Relaxed structures from a DFT study of cyclo[C(CH2)CHCHCHCH] adsorbed on Al/Sc-terminated Al3Sc(111) precovered with 12.1 N per nm²

They can include metastable forms and reference structures, such as a clean host or a free molecule. Learned potentials proposed many of the starting structures, and made any amorphous part.

A slab (Al48C6H6N14Sc16), relaxed in rev-vdW-DF2 with the first 32 atoms held:
90
Lattice="11.5808 0 0 -5.7904 10.0292 0 0 0 22.5" pbc="T T F"
Sc 0 0 6
Al 2.895 0 6
Sc 5.79 0 6
Al 8.686 0 6
Al -1.448 2.507 6
Al 1.448 2.507 6
Al 4.343 2.507 6
Al 7.238 2.507 6
Sc -2.895 5.015 6
Al 0 5.015 6
Sc 2.895 5.015 6
Al 5.79 5.015 6
Al -4.343 7.522 6
Al -1.448 7.522 6
Al 1.448 7.522 6
Al 4.343 7.522 6
Al 1.448 0.836 8.364
Al 4.343 0.836 8.364
Al 7.238 0.836 8.364
Al 10.133 0.836 8.364
Sc 0 3.343 8.364
Al 2.895 3.343 8.364
Sc 5.79 3.343 8.364
Al 8.686 3.343 8.364
Al -1.448 5.85 8.364
Al 1.448 5.85 8.364
Al 4.343 5.85 8.364
Al 7.238 5.85 8.364
Sc -2.895 8.358 8.364
Al 0 8.358 8.364
Sc 2.895 8.358 8.364
Al 5.79 8.358 8.364
Al 5.775 1.708 10.558
Al 1.437 4.128 10.649
Al 4.383 4.184 10.612
Al 7.209 4.202 10.646
Al -1.457 4.14 10.669
Al -0.01 1.672 10.82
Sc -0.006 6.6 10.77
Al 2.907 6.699 10.817
Al -1.504 9.195 10.849
Al 1.474 9.201 10.807
Al -4.396 9.266 10.78
Al 4.381 9.269 10.777
Sc 2.915 1.765 10.886
Sc 8.647 1.756 10.867
Al -2.922 6.685 10.858
Sc 5.777 6.651 10.925
N -2.927 6.72 12.796
N 2.92 6.714 12.752
N -1.545 9.23 12.818
N 1.542 9.255 12.755
N 0.005 6.596 12.861
Sc 5.78 0.474 13.047
Sc 3.027 4.721 13.023
Al -1.274 2.544 13.246
Sc 8.581 4.738 13.151
N 5.778 6.63 13.236
Al 2.691 0.065 13.301
Al 8.875 0.08 13.286
N 3.009 1.896 13.327
N 8.561 1.916 13.332
Al 1.289 2.574 13.328
Al -4.36 7.716 13.315
Al 4.337 7.717 13.308
Al -1.446 7.527 13.508
Al 1.47 7.562 13.504
Al 0.037 4.887 13.626
Al 5.744 5.107 14.248
N -0.012 1.835 14.357
N -4.16 9.135 14.413
N 4.15 9.147 14.386
Al 4.297 2.568 14.489
Al 7.236 2.551 14.474
N 4.169 4.345 14.623
N 7.296 4.32 14.616
N 5.764 1.575 14.746
Sc 11.569 0.014 15.123
C 1.363 7.56 15.54
C -1.208 7.395 15.64
C -0.019 5.411 15.805
C 0.123 6.832 15.752
C -1.447 5.116 15.922
C -2.151 6.3 15.852
H -3.231 6.396 15.924
H 2.25 7.049 15.942
H -1.424 8.429 15.931
H 1.331 8.603 15.889
H -1.872 4.131 16.095
H 0.773 4.748 16.16

A slab (Al48C6H6N14Sc16), relaxed in rev-vdW-DF2 with the first 32 atoms held:
90
Lattice="11.5808 0 0 -5.7904 10.0292 0 0 0 22.5" pbc="T T F"
Sc 0 0 6
Al 2.895 0 6
Sc 5.79 0 6
Al 8.686 0 6
Al -1.448 2.507 6
Al 1.448 2.507 6
Al 4.343 2.507 6
Al 7.238 2.507 6
Sc -2.895 5.015 6
Al 0 5.015 6
Sc 2.895 5.015 6
Al 5.79 5.015 6
Al -4.343 7.522 6
Al -1.448 7.522 6
Al 1.448 7.522 6
Al 4.343 7.522 6
Al 1.448 0.836 8.364
Al 4.343 0.836 8.364
Al 7.238 0.836 8.364
Al 10.133 0.836 8.364
Sc 0 3.343 8.364
Al 2.895 3.343 8.364
Sc 5.79 3.343 8.364
Al 8.686 3.343 8.364
Al -1.448 5.85 8.364
Al 1.448 5.85 8.364
Al 4.343 5.85 8.364
Al 7.238 5.85 8.364
Sc -2.895 8.358 8.364
Al 0 8.358 8.364
Sc 2.895 8.358 8.364
Al 5.79 8.358 8.364
Al 7.268 4.199 10.591
Al 4.385 4.256 10.627
Al -2.867 6.72 10.607
Al 5.724 1.637 10.697
Al 1.417 4.255 10.683
Sc 5.903 6.67 10.732
Al 4.471 9.141 10.731
Al -0.012 1.647 10.772
Sc 8.7 1.638 10.757
Sc 0.016 6.733 10.796
Al 1.465 9.173 10.752
Al -4.349 9.261 10.812
Al -1.466 4.186 10.888
Sc 2.833 1.815 11.006
Al 3.015 6.663 11.029
Al -1.535 9.209 11.085
N 5.431 1.976 12.564
Al 7.036 2.841 12.803
N -1.533 4.184 12.815
N 8.334 1.513 12.987
N 3.072 6.552 13.001
N 0.085 6.824 13.022
N -1.559 9.334 13.036
Al 3.268 9.87 12.959
Al 0.115 4.972 13.122
Sc 3.011 4.5 13.242
Sc 8.385 5.405 13.161
Al 2.541 0.061 13.341
Sc 6.117 0.191 13.322
N 2.614 1.953 13.311
Al 0.82 2.498 13.457
Al 4.614 7.455 13.489
Al 1.682 7.643 13.495
Al 9.433 2.778 13.891
Al -1.281 7.713 13.896
N 6.089 6.496 13.996
Al 4.33 2.214 14.073
N 7.561 3.825 14.287
N 4.177 9.023 14.287
N -0.595 1.994 14.539
N -2.664 6.782 14.488
Al -4.198 7.667 14.534
N 4.377 3.959 14.604
Al 5.969 4.749 14.553
N -4.315 9.451 14.674
Sc 11.272 0.148 15.237
H 7.973 0.116 15.461
C 5.182 1.048 15.602
C 1.377 9.423 15.582
C 1.568 7.994 15.767
C 0.015 9.738 15.752
H 5.856 1.825 16.004
H 2.531 7.521 15.964
C -0.662 8.49 16.007
C 0.302 7.457 16.093
H 4.25 1.08 16.199
H 0.088 6.414 16.324
H -1.706 8.409 16.303

A slab (Al48C6H6N14Sc16), relaxed in rev-vdW-DF2 with the first 32 atoms held:
90
Lattice="11.5808 0 0 -5.7904 10.0292 0 0 0 22.5" pbc="T T F"
Sc 0 0 6
Al 2.895 0 6
Sc 5.79 0 6
Al 8.686 0 6
Al -1.448 2.507 6
Al 1.448 2.507 6
Al 4.343 2.507 6
Al 7.238 2.507 6
Sc -2.895 5.015 6
Al 0 5.015 6
Sc 2.895 5.015 6
Al 5.79 5.015 6
Al -4.343 7.522 6
Al -1.448 7.522 6
Al 1.448 7.522 6
Al 4.343 7.522 6
Al 1.448 0.836 8.364
Al 4.343 0.836 8.364
Al 7.238 0.836 8.364
Al 10.133 0.836 8.364
Sc 0 3.343 8.364
Al 2.895 3.343 8.364
Sc 5.79 3.343 8.364
Al 8.686 3.343 8.364
Al -1.448 5.85 8.364
Al 1.448 5.85 8.364
Al 4.343 5.85 8.364
Al 7.238 5.85 8.364
Sc -2.895 8.358 8.364
Al 0 8.358 8.364
Sc 2.895 8.358 8.364
Al 5.79 8.358 8.364
Al 5.749 1.691 10.568
Al 4.411 4.183 10.619
Al 7.261 4.159 10.644
Al 1.426 4.155 10.653
Al -2.909 6.696 10.685
Al -0.048 1.64 10.817
Sc -0.027 6.633 10.773
Al 1.489 9.134 10.757
Al -1.531 9.224 10.848
Al 4.418 9.186 10.774
Al -4.373 9.268 10.781
Sc 8.611 1.662 10.858
Sc 2.887 1.788 10.859
Al -1.477 4.133 10.915
Al 2.96 6.644 10.872
Sc 5.874 6.63 10.885
N 1.572 9.115 12.684
N 3.002 6.604 12.814
N -1.55 9.23 12.806
N -1.431 4.154 12.864
N -0.015 6.649 12.861
Sc 5.865 0.391 13.037
Sc 3.042 4.6 13.062
Sc 8.37 5.098 13.176
Al -4.182 7.75 13.212
Al 3.119 9.906 13.248
Al 2.725 0.134 13.277
N 8.462 1.654 13.304
N 2.953 1.972 13.34
Al 10.121 2.399 13.339
Al 1.189 2.547 13.298
N 6.023 6.519 13.297
Al 4.494 7.561 13.305
Al -1.52 7.521 13.517
Al 1.52 7.478 13.511
Al 0.072 4.951 13.598
N -4.144 9.186 14.342
N -0.098 1.848 14.385
Al 7.239 2.47 14.417
Al 5.774 5.039 14.376
N 4.228 9.008 14.355
Al 4.298 2.517 14.508
N 7.337 4.223 14.646
N 5.753 1.509 14.72
N 4.188 4.297 14.687
Sc 5.79 10.01 15.092
C 1.381 7.528 15.544
C -1.187 7.454 15.677
C -0.081 5.42 15.774
C -2.173 6.383 15.85
C 0.11 6.852 15.755
C -1.506 5.176 15.921
H -1.375 8.501 15.932
H 1.384 8.575 15.881
H -3.244 6.529 15.97
H 2.244 6.99 15.964
H -1.973 4.204 16.053
H 0.687 4.734 16.141

A slab (Al48C6H6N14Sc16), relaxed in rev-vdW-DF2 with the first 32 atoms held:
90
Lattice="11.5808 0 0 -5.7904 10.0292 0 0 0 22.5" pbc="T T F"
Sc 0 0 6
Al 2.895 0 6
Sc 5.79 0 6
Al 8.686 0 6
Al -1.448 2.507 6
Al 1.448 2.507 6
Al 4.343 2.507 6
Al 7.238 2.507 6
Sc -2.895 5.015 6
Al 0 5.015 6
Sc 2.895 5.015 6
Al 5.79 5.015 6
Al -4.343 7.522 6
Al -1.448 7.522 6
Al 1.448 7.522 6
Al 4.343 7.522 6
Al 1.448 0.836 8.364
Al 4.343 0.836 8.364
Al 7.238 0.836 8.364
Al 10.133 0.836 8.364
Sc 0 3.343 8.364
Al 2.895 3.343 8.364
Sc 5.79 3.343 8.364
Al 8.686 3.343 8.364
Al -1.448 5.85 8.364
Al 1.448 5.85 8.364
Al 4.343 5.85 8.364
Al 7.238 5.85 8.364
Sc -2.895 8.358 8.364
Al 0 8.358 8.364
Sc 2.895 8.358 8.364
Al 5.79 8.358 8.364
Al 7.289 4.142 10.623
Al 4.34 4.266 10.593
Al -2.883 6.722 10.639
Al -0.023 1.612 10.713
Al 1.412 4.281 10.655
Al 1.424 9.219 10.706
Sc 8.723 1.616 10.775
Al 5.752 1.727 10.808
Sc -0.014 6.747 10.754
Al 4.443 9.126 10.758
Al -4.373 9.256 10.781
Sc 2.822 1.854 10.939
Al -1.418 4.154 10.866
Sc 5.91 6.636 10.865
Al -1.521 9.278 10.867
Al 2.959 6.683 10.971
N 5.583 1.951 12.712
N -1.448 4.073 12.835
N -1.7 9.362 12.807
N 2.928 6.62 12.911
N -0.076 6.896 12.929
Al 3.053 9.736 13.032
N 8.532 1.497 13.058
Al 7.193 2.738 13.065
Sc 8.425 5.215 13.053
Al 2.49 0.18 13.242
Al 0.048 5.066 13.176
Sc 5.928 0.038 13.315
N 2.658 2.012 13.341
Sc 2.943 4.582 13.309
N 6.02 6.47 13.341
Al 4.487 7.488 13.299
Al -4.257 7.77 13.307
Al -1.647 7.651 13.54
Al 9.992 2.431 13.631
Al 1.523 7.569 13.593
Al 4.38 2.288 14.1
Al 1.166 2.643 14.254
N 7.447 4.03 14.306
N 1.222 4.423 14.34
Al 5.87 4.892 14.305
N 4.107 8.94 14.305
N -4.274 9.223 14.41
N 4.371 4.03 14.624
N -0.322 1.758 14.703
Sc 5.603 9.863 15.209
C 4.902 0.876 15.591
C 1.05 9.201 15.624
H 1.877 9.914 15.649
C -0.319 9.531 15.674
C 1.202 7.757 15.785
C -1.043 8.275 15.794
C -0.098 7.234 15.962
H -2.11 8.222 16.027
H 3.906 0.873 16.07
H -0.322 6.179 16.124
H 2.127 7.254 16.074
H 5.542 1.569 16.168

A slab (Al48C6H6N14Sc16), relaxed in rev-vdW-DF2 with the first 32 atoms held:
90
Lattice="11.5808 0 0 -5.7904 10.0292 0 0 0 22.5" pbc="T T F"
Sc 0 0 6
Al 2.895 0 6
Sc 5.79 0 6
Al 8.686 0 6
Al -1.448 2.507 6
Al 1.448 2.507 6
Al 4.343 2.507 6
Al 7.238 2.507 6
Sc -2.895 5.015 6
Al 0 5.015 6
Sc 2.895 5.015 6
Al 5.79 5.015 6
Al -4.343 7.522 6
Al -1.448 7.522 6
Al 1.448 7.522 6
Al 4.343 7.522 6
Al 1.448 0.836 8.364
Al 4.343 0.836 8.364
Al 7.238 0.836 8.364
Al 10.133 0.836 8.364
Sc 0 3.343 8.364
Al 2.895 3.343 8.364
Sc 5.79 3.343 8.364
Al 8.686 3.343 8.364
Al -1.448 5.85 8.364
Al 1.448 5.85 8.364
Al 4.343 5.85 8.364
Al 7.238 5.85 8.364
Sc -2.895 8.358 8.364
Al 0 8.358 8.364
Sc 2.895 8.358 8.364
Al 5.79 8.358 8.364
Al 7.206 4.181 10.648
Al -2.867 6.711 10.617
Al -4.324 9.135 10.608
Al -1.454 9.227 10.608
Al 0.014 1.695 10.668
Sc 2.808 1.615 10.825
Sc 8.71 1.722 10.767
Al 1.463 4.229 10.792
Al 4.27 4.157 10.789
Al 2.94 6.623 10.787
Al 1.515 9.181 10.806
Al 5.728 1.72 10.884
Al -1.426 4.219 10.853
Sc 5.884 6.63 10.921
Sc -0.034 6.745 10.866
Al 4.407 9.151 10.898
N 1.601 9.123 12.737
N 8.726 1.715 12.849
N 5.744 1.77 12.834
N -1.422 4.201 12.799
N 4.465 9.143 12.857
Sc 8.447 5.275 13.037
Sc 0.451 0.048 13.05
Al 1.327 2.703 13.22
Sc -0.251 9.803 13.178
N 2.679 1.436 13.342
Al 4.147 2.576 13.27
Al 5.713 4.735 13.306
Al 0.09 5.061 13.32
N 6.033 6.552 13.292
N -0.092 6.868 13.3
Al 1.666 7.382 13.271
Al 4.371 7.364 13.323
Al 8.777 -0.001 13.509
Al -1.314 2.504 13.541
Al 7.244 2.587 13.573
N 1.251 4.142 14.34
N 4.427 3.992 14.358
N 2.993 6.876 14.392
Al -1.463 7.46 14.386
Al 7.201 7.459 14.404
Al -2.961 10.019 14.507
N -2.91 6.456 14.642
N -4.548 9.211 14.685
N -1.405 9.211 14.726
Sc 2.887 5.001 15.095
C 8.711 0.239 15.635
C 10.076 2.42 15.609
C 8.846 1.677 15.751
C 7.518 2.23 15.755
C 1.502 9.966 15.84
C 6.589 1.116 15.903
H 1.08 8.966 15.927
H 5.513 1.207 16.032
H -0.617 1.915 16.009
H -1.559 3.463 15.956
H 3.721 9.59 15.953
H 7.309 3.238 16.119

A slab (Al48N14Sc16), relaxed in rev-vdW-DF2 with the first 32 atoms held:
78
Lattice="11.5808 0 0 -5.7904 10.0292 0 0 0 22.5" pbc="T T F"
Sc 0 0 6
Al 2.895 0 6
Sc 5.79 0 6
Al 8.686 0 6
Al -1.448 2.507 6
Al 1.448 2.507 6
Al 4.343 2.507 6
Al 7.238 2.507 6
Sc -2.895 5.015 6
Al 0 5.015 6
Sc 2.895 5.015 6
Al 5.79 5.015 6
Al -4.343 7.522 6
Al -1.448 7.522 6
Al 1.448 7.522 6
Al 4.343 7.522 6
Al 1.448 0.836 8.364
Al 4.343 0.836 8.364
Al 7.238 0.836 8.364
Al 10.133 0.836 8.364
Sc 0 3.343 8.364
Al 2.895 3.343 8.364
Sc 5.79 3.343 8.364
Al 8.686 3.343 8.364
Al -1.448 5.85 8.364
Al 1.448 5.85 8.364
Al 4.343 5.85 8.364
Al 7.238 5.85 8.364
Sc -2.895 8.358 8.364
Al 0 8.358 8.364
Sc 2.895 8.358 8.364
Al 5.79 8.358 8.364
Al 4.356 4.183 10.643
Al 1.44 9.179 10.639
Al 5.698 1.688 10.732
Al 1.414 4.239 10.694
Al 7.265 4.214 10.657
Al -2.867 6.743 10.705
Sc 5.834 6.661 10.729
Al 4.441 9.197 10.718
Sc 8.694 1.617 10.785
Al -0.034 1.652 10.755
Al 3.001 6.627 10.81
Sc 0.033 6.731 10.773
Sc 2.765 1.745 10.923
Al -4.375 9.186 10.891
Al -1.479 4.189 10.952
Al -1.522 9.242 11.058
N 5.592 1.935 12.698
N 3.403 6.705 12.823
Al 7.144 2.84 12.908
N -1.514 4.21 12.894
N 8.434 1.509 13.04
Al 1.849 7.721 13.014
Sc 6.271 0.099 13.088
N 0.27 6.769 13.068
N -1.442 9.375 13.13
Al 3.431 9.894 13.122
N 2.618 1.853 13.224
Sc 3.018 4.724 13.162
Al 0.152 4.941 13.18
Al 0.868 2.47 13.339
Sc 8.4 5.409 13.283
Al -3.182 10.019 13.4
Al -1.279 7.608 13.543
Al 4.246 2.389 13.791
Al 4.748 7.469 13.846
Al 9.543 2.76 13.938
N 7.597 3.819 14.402
N -0.469 1.992 14.527
N 4.355 4.009 14.544
N 6.172 6.514 14.472
N 4.295 9.079 14.501
N -2.481 6.8 14.557
Al 6.004 4.713 14.713
Al -4.022 7.657 14.822
N -4.182 9.444 14.812
Sc 11.434 0.215 15.372
